Relaxed structures: amorphous Zr53B25Mo22

A learned potential made each cell by melting and quenching, and DFT then relaxed it at 0 K.

A cell of the glass, with its volume free (B24Mo21Zr51), relaxed in r2SCAN:
96
Lattice="11.8145 0 0 0 11.8145 0 0 0 11.8145" pbc="T T T"
Mo 1.115 9.356 0
Zr 8.509 1.109 0.124
Zr 5.177 7.075 0.127
B 9.054 4.523 0.453
Mo 7.243 9.268 0.494
B 3.923 0.345 0.589
Zr 4.287 2.711 0.742
Mo 7.816 6.333 0.778
Zr 1.411 4.097 1.173
Zr 2.233 7.181 1.239
Zr 7.012 3.543 1.362
B 11.64 7.999 1.362
Zr 4.224 9.795 1.44
Zr 10.908 5.756 1.564
Mo 9.324 10.639 1.617
B 7.112 11.309 1.56
Mo 2.091 11.564 1.71
Zr 11.48 0.996 2.117
Mo 9.958 3.12 2.129
B 6.784 7.841 2.112
Mo 4.103 4.901 2.215
Mo 5.239 0.431 2.416
B 8.75 4.897 2.365
Mo 11.617 9.912 2.557
Zr 9.323 7.92 2.854
B 0.164 7.631 2.982
Zr 8.074 1.001 3.291
B 0.069 3.706 3.328
Zr 2.507 2.509 3.422
Zr 4.584 7.43 3.388
B 3.34 11.429 3.532
B 8.223 3.583 3.595
Zr 6.921 9.827 3.556
Zr 1.53 5.756 3.807
Zr 7.066 5.893 3.844
Zr 2.135 9.174 3.829
Zr 5.697 3.13 3.917
B 4.552 10.232 3.903
Mo 9.865 10.645 4.418
Zr 10.106 4.984 4.644
Zr 10.544 1.951 4.81
Zr 1.403 0.285 4.965
Zr 5.09 0.707 5.083
B 8.775 8.837 5.121
B 0.161 10.18 5.055
B 3.401 10.804 5.178
Zr 11.394 7.945 5.344
Zr 3.838 4.985 5.36
B 9.024 7.117 5.383
Mo 0.654 3.793 5.675
B 5.007 7.012 5.723
Mo 4.785 9.276 5.916
Mo 2.852 7.423 6.034
B 6.005 5.746 6.185
Mo 6.951 7.888 6.194
Zr 8.084 2.353 6.339
Zr 7.671 11.032 6.48
B 0.381 1.77 6.577
Zr 2.794 2.609 6.821
Zr 1.934 9.709 7.021
Zr 10.857 11.315 6.976
B 6.231 1.147 7.186
Zr 8.104 5.506 7.209
Zr 5.696 3.554 7.342
Zr 9.182 8.64 7.532
Mo 10.628 6.135 7.598
Zr 4.254 11.681 7.577
Zr 1.595 5.742 7.762
Zr 10.861 3.414 7.999
Zr 4.768 6.554 8.075
Zr 1.353 0.519 8.453
B 3.701 4.278 8.577
Zr 5.971 9.646 8.765
Zr 11.621 8.48 8.932
Mo 9.689 1.183 9.025
Mo 6.972 0.975 9.185
Mo 1.614 3.421 9.415
Zr 4.202 2.057 9.58
B 1.358 10.041 9.61
Zr 8.159 3.444 9.746
B 11.733 1.758 9.776
Zr 7.484 7.335 9.829
Zr 2.957 8.103 9.928
Zr 8.593 10.58 9.907
Mo 9.616 5.827 10.292
Zr 5.661 4.607 10.363
Zr 3.348 10.949 10.496
Mo 3.065 5.125 10.679
Zr 0.482 6.18 10.706
B 6.357 2.198 11.046
Zr 11.432 11.352 10.974
B 5.356 9.462 11.073
Zr 10.821 3.278 11.246
Zr 1.739 1.635 11.477
Mo 5.886 11.703 11.468
Zr 9.943 8.386 11.572

A cell of the glass, with its volume free (B26Mo23Zr55), relaxed in r2SCAN:
104
Lattice="12.1601 0 0 0 12.1601 0 0 0 12.1601" pbc="T T T"
Zr 8.616 11.332 0.017
Mo 3.446 11.472 0.071
B 10.465 4.838 0.15
Zr 0.953 4.011 0.261
B 3.585 7.014 0.335
Zr 9.994 7.522 0.326
B 2.8 2.571 0.855
Mo 3.726 4.625 1.14
Mo 4.272 9.076 1.057
Zr 7.945 2.032 1.225
Zr 7.253 8.638 1.239
Mo 1.67 9.92 1.204
Mo 8.489 5.258 1.344
Mo 10.665 3.147 1.701
Zr 11.152 10.381 1.686
Zr 5.855 11.58 1.713
Zr 1.394 0.468 1.835
Zr 5.423 6.586 2.079
B 0.091 8.231 2.211
Mo 10.176 0.759 2.31
Zr 11.334 5.77 2.369
Zr 2.281 7.108 2.435
B 3.526 10.85 2.416
Zr 6.337 3.996 2.857
Zr 3.975 1.951 3.035
B 3.098 9.302 3.036
Zr 1.186 3.211 3.075
Zr 8.298 10.767 3.273
Zr 10.328 8.299 3.625
Zr 8.228 6.382 3.813
Zr 5.376 9.24 3.822
Zr 1.112 10.156 4.023
B 1.809 0.781 4.13
Zr 9.075 3.191 4.058
B 9.29 0.691 4.205
Zr 6.835 1.155 4.212
Zr 3.447 5.092 4.166
Mo 3.65 11.797 4.495
Zr 11.696 0.988 4.833
Mo 10.463 10.654 4.788
Mo 3.359 7.845 5.093
Zr 11.502 4.21 5.216
Zr 0.807 6.988 5.348
B 4.754 1.156 5.503
Mo 2.415 2.394 5.562
B 1.542 4.547 5.636
B 1.735 0.006 5.728
Zr 5.97 6.358 5.726
Zr 7.957 8.827 5.792
B 10.899 8.648 5.925
Zr 5.291 3.357 6.047
B 5.275 8.688 6.235
Mo 10.097 6.554 6.289
Zr 5.908 11.151 6.295
Zr 9.004 0.097 6.407
Zr 3.198 10 6.768
Zr 8.065 3.898 7.04
Zr 0.08 10.415 6.978
B 1.158 3.58 7.064
Zr 3.16 5.296 7.203
B 4.286 7.575 7.166
B 11.736 7.98 7.261
Zr 3.488 0.696 7.512
Mo 6.406 1.386 7.565
B 2.655 2.912 7.693
Mo 9.714 9.225 7.832
Zr 0.732 1.237 7.874
Zr 10.502 3.06 7.909
Zr 0.161 5.637 8.02
Mo 8.293 7.002 8.044
Mo 1.946 7.915 7.972
B 8.559 1.592 8.116
Zr 6.032 8.663 8.525
Zr 5.929 5.447 8.614
B 4.085 7.092 8.816
Zr 10.466 0.284 9.128
Zr 7.7 11.386 9.091
Zr 4.567 2.974 9.372
Mo 11.066 7.692 9.422
Mo 1.515 3.511 9.466
Zr 4.595 11.512 9.663
B 6.074 1.154 9.838
B 1.145 7.256 9.819
Zr 1.438 10.763 9.817
B 7.223 6.733 10.063
Zr 9.168 5.373 10.158
Zr 8.11 2.262 10.266
Zr 2.937 5.695 10.482
Mo 8.292 8.573 10.5
Zr 3.239 8.772 10.498
Zr 10.813 9.953 10.645
Mo 11.056 3.127 10.674
Mo 11.961 5.707 10.844
Zr 1.995 1.35 10.909
B 6.668 0.153 11.109
Mo 5.457 7.326 11.208
Mo 6.047 10.05 11.324
B 3.128 3.362 11.445
Zr 6.41 4.595 11.737
B 7.681 6.751 11.787
Zr 11.235 0.803 11.98
B 9.202 3.681 12.032
Zr 5.014 1.74 12.077
Zr 0.905 7.707 12.138

A cell of the glass, with its volume free (B24Mo21Zr51), relaxed in r2SCAN:
96
Lattice="11.8433 0 0 0 11.8433 0 0 0 11.8433" pbc="T T T"
Zr 8.529 1.826 0.124
Zr 4.123 4.599 0.172
Mo 10.323 6.134 0.225
Mo 3.614 7.512 0.674
Zr 0.827 9.379 0.812
Mo 0.69 0.353 0.935
Mo 3.408 1.377 1.083
Zr 3.698 10.281 1.144
Zr 6.597 8.439 1.204
Zr 6.597 11.652 1.246
Zr 9.749 11.373 1.539
Zr 9.694 8.357 1.636
B 2.62 3.448 1.706
Mo 6.047 5.837 1.822
Zr 6.073 2.81 1.915
Zr 8.856 4.109 1.946
Mo 0.593 7.055 1.866
B 1.54 2.194 2.138
Zr 0.38 4.499 2.138
B 10.299 6.039 2.468
B 4.517 8.092 2.508
B 8.281 1.519 2.552
B 4.696 0.665 2.664
Zr 11.039 1.857 2.93
Zr 3.461 5.561 2.929
Mo 8.198 6.645 3.162
Zr 2.085 11.785 3.327
Zr 2.317 8.475 3.518
Zr 11.274 10.185 3.596
Zr 5.105 10.245 3.677
Zr 3.618 2.608 3.752
B 1.4 6.109 3.782
B 8.033 2.616 3.864
Mo 7.731 9.603 3.871
B 9.365 8.375 4.144
Zr 5.657 7.417 4.482
Mo 9.146 0.568 4.584
Zr 11.279 7.1 4.555
Zr 6.312 1.075 4.666
Zr 6.432 4.406 4.679
Zr 9.836 4.419 4.667
Zr 1.018 3.852 5.036
B 4.216 5.509 5.15
B 10.619 2.253 5.426
B 7.725 11.047 5.478
Mo 2.35 6.802 5.698
Zr 0.313 0.519 5.966
Zr 9.818 9.887 6.038
Zr 3.305 0.838 6.096
Zr 8.524 6.936 6.149
Zr 3.514 9.396 6.142
Mo 0.858 9.504 6.118
Mo 8.37 2.766 6.208
Mo 3.762 3.733 6.306
B 9.973 1.268 6.633
B 10.711 5.584 6.696
Zr 6.468 9.438 6.788
B 1.818 3.114 7.123
B 9.271 4.639 7.171
Zr 4.608 6.534 7.281
Mo 11.321 7.812 7.412
Zr 8.229 0.117 7.719
Zr 5.86 2.165 7.707
Zr 11.183 3.115 7.688
B 1.981 11.024 7.653
Zr 1.313 5.498 7.846
Zr 6.966 5.079 8.147
Zr 4.451 11.23 8.326
B 4.756 8.628 8.442
Zr 11.37 10.749 8.606
Zr 1.967 1.446 8.716
Zr 2.148 8.674 8.707
Zr 8.882 8.838 8.655
Zr 3.789 3.955 9.106
Zr 9.946 5.963 9.1
Zr 8.594 2.97 9.179
B 0.303 7.148 9.264
Mo 6.61 7.478 9.525
Mo 3.897 6.908 9.921
Mo 6.642 0.447 9.994
B 5.562 5.464 10.165
Zr 11.032 1.185 10.526
Mo 11.033 8.53 10.468
Mo 6.18 3.174 10.58
Zr 5.221 9.558 10.589
Zr 2.04 11.209 10.557
Mo 4.481 1.152 10.695
Zr 8.705 10.509 10.847
B 8.911 7.669 10.864
B 2.821 8.887 11.05
Mo 10.72 3.908 11.051
Zr 1.284 6.067 11.056
B 11.323 10.746 11.142
Zr 7.68 5.469 11.37
Zr 1.481 2.818 11.506
B 5.521 6.764 11.5

A cell of the glass, with its volume free (B26Mo23Zr55), relaxed in r2SCAN:
104
Lattice="12.1442 0 0 0 12.1442 0 0 0 12.1442" pbc="T T T"
B 0.584 0.921 0.089
Mo 11.819 10.925 0.12
Mo 2.475 2.12 0.16
Zr 7.462 11.13 0.238
Zr 5.191 3.759 0.301
Zr 10.426 5.198 0.861
Mo 4.828 6.301 0.89
Zr 7.638 7.966 1.031
Zr 3.401 8.48 1.038
Zr 4.841 0.78 1.443
Zr 7.784 1.71 1.474
Mo 12.086 2.422 1.672
Zr 0.608 6.925 1.702
Zr 2.258 4.291 1.814
B 3.388 10.827 1.926
Zr 7.57 5.191 1.974
Mo 0.953 9.734 2.041
Zr 10.032 11.608 2.171
B 2.973 6.479 2.534
B 5.851 7.382 2.49
B 8.076 9.952 2.48
Zr 1.441 0.229 2.614
B 12.047 4.514 2.647
Zr 5.667 9.977 2.626
Zr 10.241 8.722 2.764
B 7.568 11.627 2.778
Zr 9.922 2.987 2.978
B 2.182 7.883 3.16
B 3.934 11.792 3.283
Zr 4.943 5.216 3.636
B 11.875 10.663 3.667
Zr 3.558 2.431 3.837
Zr 6.6 2.899 3.94
Mo 4.336 7.655 4.013
Zr 10.72 5.967 4.093
Zr 7.517 7.832 4.119
Mo 5.888 0.313 4.243
Zr 2.811 9.913 4.291
Mo 11.356 0.843 4.364
Mo 0.387 8.464 4.503
Zr 0.571 3.178 4.579
Zr 8.68 0.823 4.742
Zr 1.819 5.887 4.657
Mo 8.196 10.374 4.701
B 10.464 10.673 4.655
Mo 2.965 0.345 5.146
Mo 10.346 8.443 5.707
Zr 10.027 3.562 5.829
Zr 5.579 10.038 5.76
Zr 7.697 5.328 5.925
B 12.126 6.816 6.045
Zr 0.415 11.207 6.004
B 11.954 5.104 6.098
Zr 4.065 4.523 6.649
Mo 5.785 6.833 6.639
Zr 5.214 1.655 6.731
Zr 2.179 2.018 6.941
Zr 3.349 7.716 6.898
Mo 8.12 8.307 6.905
Mo 9.815 10.67 7.01
Mo 7.604 0.369 7.186
Mo 10.271 6.119 7.246
B 7.465 10.355 7.295
Zr 10.598 1.009 7.422
Zr 3.202 11.012 7.424
Zr 0.796 8.778 7.731
B 6.24 4.858 7.847
Zr 8.391 3.36 8.129
Zr 1.265 5.701 8.129
Zr 11.847 3.354 8.233
Mo 5.832 8.798 8.283
Mo 10.392 8.297 8.673
B 3.706 0.929 8.776
Zr 5.803 11.566 9.106
B 2.455 7.388 9.211
Zr 7.73 6.467 9.267
Zr 5.883 2.872 9.373
Zr 4.693 6.005 9.445
B 1.807 10.553 9.496
Zr 2.985 3.315 9.564
Zr 8.348 9.905 9.573
Zr 11.311 10.91 9.609
Zr 1.283 0.865 9.651
B 11.084 1.6 9.806
Mo 3.502 9.169 9.768
B 3.31 11.513 9.753
Zr 8.621 0.866 10.012
Zr 10.467 5.532 9.959
B 10.102 2.95 10.107
Zr 0.835 8.457 10.814
Mo 4.222 1.105 10.939
Zr 5.914 8.284 11.043
Zr 0.222 3.506 11.179
Zr 8.146 3.712 11.312
Zr 2.411 5.95 11.345
B 6.4 1.612 11.611
B 12.021 6.301 11.582
Zr 10.144 8.312 11.594
B 9.736 11.196 11.567
B 6.72 5.891 11.727
B 8.462 6.113 11.68
Mo 4.804 10.639 11.824
Zr 2.276 11.257 11.922
Mo 10.455 1.377 12.022

A cell of the glass, with its volume free (B24Mo21Zr51), relaxed in r2SCAN:
96
Lattice="11.8423 0 0 0 11.8423 0 0 0 11.8423" pbc="T T T"
Zr 5.786 8.629 0.158
Mo 10.539 1.962 0.541
B 5.399 5.935 0.49
B 3.992 6.912 0.532
Mo 9.036 4.228 0.595
Mo 1.602 6.602 0.633
Zr 4.715 1.759 0.715
Zr 0.428 9.189 0.737
Mo 7.51 6.306 0.911
B 1.85 11.158 0.855
B 7.474 10.401 1.048
Zr 7.808 1.29 1.068
B 1.495 4.26 1.138
Zr 1.602 1.862 1.346
Mo 3.096 8.993 1.342
Mo 9.682 10.771 1.263
Zr 10.352 6.779 1.39
Mo 5.54 11.25 1.667
B 3.259 11.499 1.661
B 0.471 5.385 1.853
B 9.043 2.975 2.28
Zr 6.06 3.681 2.549
Zr 7.725 8.37 2.676
Zr 5.097 6.81 2.762
Zr 10.518 0.818 2.918
B 6.246 1.2 2.958
Zr 11.313 3.623 2.961
Zr 2.773 4.699 2.984
Zr 3.75 1.356 3.433
Zr 1.324 10.923 3.36
Mo 1.612 8.342 3.501
Zr 7.686 11.14 3.493
Zr 8.269 5.192 3.576
Zr 10.484 9.272 3.613
Zr 4.224 9.761 3.552
B 1.798 2.84 3.865
Mo 8.237 2.02 4.058
Zr 11.837 6.27 4.077
B 7.101 7.152 4.729
Mo 0.915 1.386 4.977
Mo 9.442 7.118 5.044
B 10.585 2.348 5.103
Zr 5.233 5.339 5.245
B 2.839 0.019 5.283
Zr 2.925 6.8 5.302
Zr 5.435 -0.001 5.412
Zr 9.95 11.74 5.536
Mo 5.549 8.381 5.623
Mo 0.147 8.461 5.719
Zr 0.777 4.091 5.934
Mo 9.729 4.412 5.915
Zr 8.038 9.338 6.046
B 9.137 2.185 6.08
Zr 3.499 2.757 6.097
Zr 6.834 3.131 6.117
Zr 2.936 9.549 6.338
B 11.118 6.189 6.472
Zr 0.534 11.159 6.722
Zr 7.388 6.391 7.075
B 5.347 1.41 7.241
B 1.295 1.934 7.2
B 3.09 5.334 7.298
Mo 10.914 1.877 7.387
Zr 7.713 0.643 7.489
B 8.964 2.943 7.575
Zr 1.222 6.812 7.835
Zr 3.064 0.287 7.852
Mo 4.364 7.537 7.907
Zr 10.166 7.931 7.997
Mo 5.371 10.719 8.124
Zr 5.058 4.419 8.321
Zr 10.709 4.646 8.449
Mo 7.74 4.329 8.727
Zr 2.061 3.608 8.759
Zr 7.221 8.85 8.842
B 3.526 9.651 8.811
Zr 9.947 11.083 8.982
B 3.179 5.799 9.103
Zr 0.916 9.819 9.283
Zr 5.196 1.701 9.533
B 4.95 9.079 9.678
Zr 0.652 1.282 9.803
Zr 9.084 2.172 9.971
B 1.634 5.81 10.108
Mo 5.502 6.563 10.085
Zr 8.789 6.237 10.326
Mo 11.712 7.306 10.423
Zr 2.924 7.895 10.43
Zr 7.021 11.326 10.609
Zr 3.582 11.002 10.932
B 9.429 0.127 11.266
Zr 6.541 3.892 11.262
Zr 11.788 4.376 11.303
Zr 9.093 8.975 11.341
Zr 3.442 4.688 11.43
Mo 11.751 11.591 11.622

A cell of the glass, with its volume free (B26Mo23Zr55), relaxed in r2SCAN:
104
Lattice="12.1479 0 0 0 12.1479 0 0 0 12.1479" pbc="T T T"
Zr 7.62 4.611 0.252
B 2.225 5.927 0.429
Zr 11.002 11.534 0.422
Zr 5.012 9.036 0.516
Zr 9.765 2.193 0.632
B 8.333 0.002 0.729
Zr 8.948 9.706 0.724
Zr 4.718 6.013 0.775
Mo 4.141 11.98 0.784
Zr 6.336 1.728 0.928
Zr 0.294 4.28 0.889
B 2.834 7.499 1.04
Zr 0.271 7.316 1.123
Zr 3.345 3.149 1.207
Zr 1.973 9.846 1.186
B 5.559 3.897 1.606
Zr 7.531 7.383 1.728
B 11.575 9.503 1.729
Zr 0.783 1.564 1.816
Mo 9.644 4.966 1.957
Zr 6.501 11.186 2.311
B 4.003 10.446 2.443
Mo 9.347 0.238 2.777
B 4.547 4.697 2.821
B 10.554 10.402 2.761
Zr 2.414 6.031 2.948
Mo 9.99 8.05 2.903
Mo 3.927 8.289 2.963
Mo 0.49 11.369 2.983
Mo 8.099 2.581 3.054
Mo 6.859 4.998 3.14
B 5.06 6.33 3.133
Zr 3.169 0.403 3.37
B 8.768 6.193 3.588
Zr 5.299 2.551 3.677
B 2.652 10.111 3.651
Zr 11.05 2.704 3.809
Zr 11.294 5.73 3.83
Zr 0.307 8.898 4.013
Zr 2.104 3.351 4.231
B 9.065 4.517 4.197
Zr 8.707 10.067 4.348
Zr 6.415 7.854 4.396
B 0.991 1.055 4.467
Mo 4.804 10.576 4.592
Mo 11.07 11.927 4.789
Zr 6.935 0.34 5.239
Zr 4.451 5.396 5.335
Mo 9.03 2.191 5.42
B 2.399 1.332 5.634
B 3.775 0.22 5.734
B 0.339 4.132 5.737
Zr 3.384 8.477 5.819
Zr 1.608 11.114 5.776
Zr 7.17 4.193 5.91
Zr 8.89 7.038 5.906
Zr 0.653 6.483 6.189
Zr 4.628 2.361 6.553
Zr 10.268 4.485 6.617
Zr 0.105 1.86 6.679
Zr 10.581 9.282 6.909
Zr 7.352 9.664 7.048
Mo 4.698 10.888 7.033
Mo 2.303 3.678 7.125
Zr 9.51 12.015 7.212
Zr 6.086 6.958 7.477
Mo 0.983 8.697 7.52
Mo 2.816 0.672 7.922
Mo 8.749 2.435 7.946
Zr 3.05 6.399 8.122
B 8.665 7.95 8.203
Zr 6.409 0.546 8.29
Mo 0.412 4.668 8.313
B 10.941 2.981 8.441
Mo 5.167 4.15 8.386
Mo 2.649 10.027 8.616
Zr 0.334 11.417 8.561
B 3.346 2.707 8.737
Mo 10.576 7.023 8.74
Zr 8.241 5.366 8.753
B 0.697 6.971 8.807
B 4.399 11.596 9.158
Zr 5.158 9.143 9.376
B 8.394 0.379 9.595
Mo 1.046 2.455 9.587
Zr 9.208 10.182 9.652
Zr 10.642 1.111 9.887
Zr 5.53 5.764 10.219
Zr 7.481 2.528 10.369
Zr 10.461 4.108 10.477
Zr 2.859 4.385 10.541
Zr 12.039 9.05 10.468
Zr 4.281 1.593 10.575
Zr 7.567 7.843 10.594
Mo 0.486 5.98 10.719
Zr 2.621 7.734 10.833
Mo 3.449 10.743 10.941
Zr 6.546 11.408 11.128
Zr 1.456 0.211 11.3
B 8.842 0.248 11.262
B 12.035 2.183 11.629
B 1.589 2.588 11.747
Zr 10.018 6.828 11.697
B 5.3 3.719 11.951
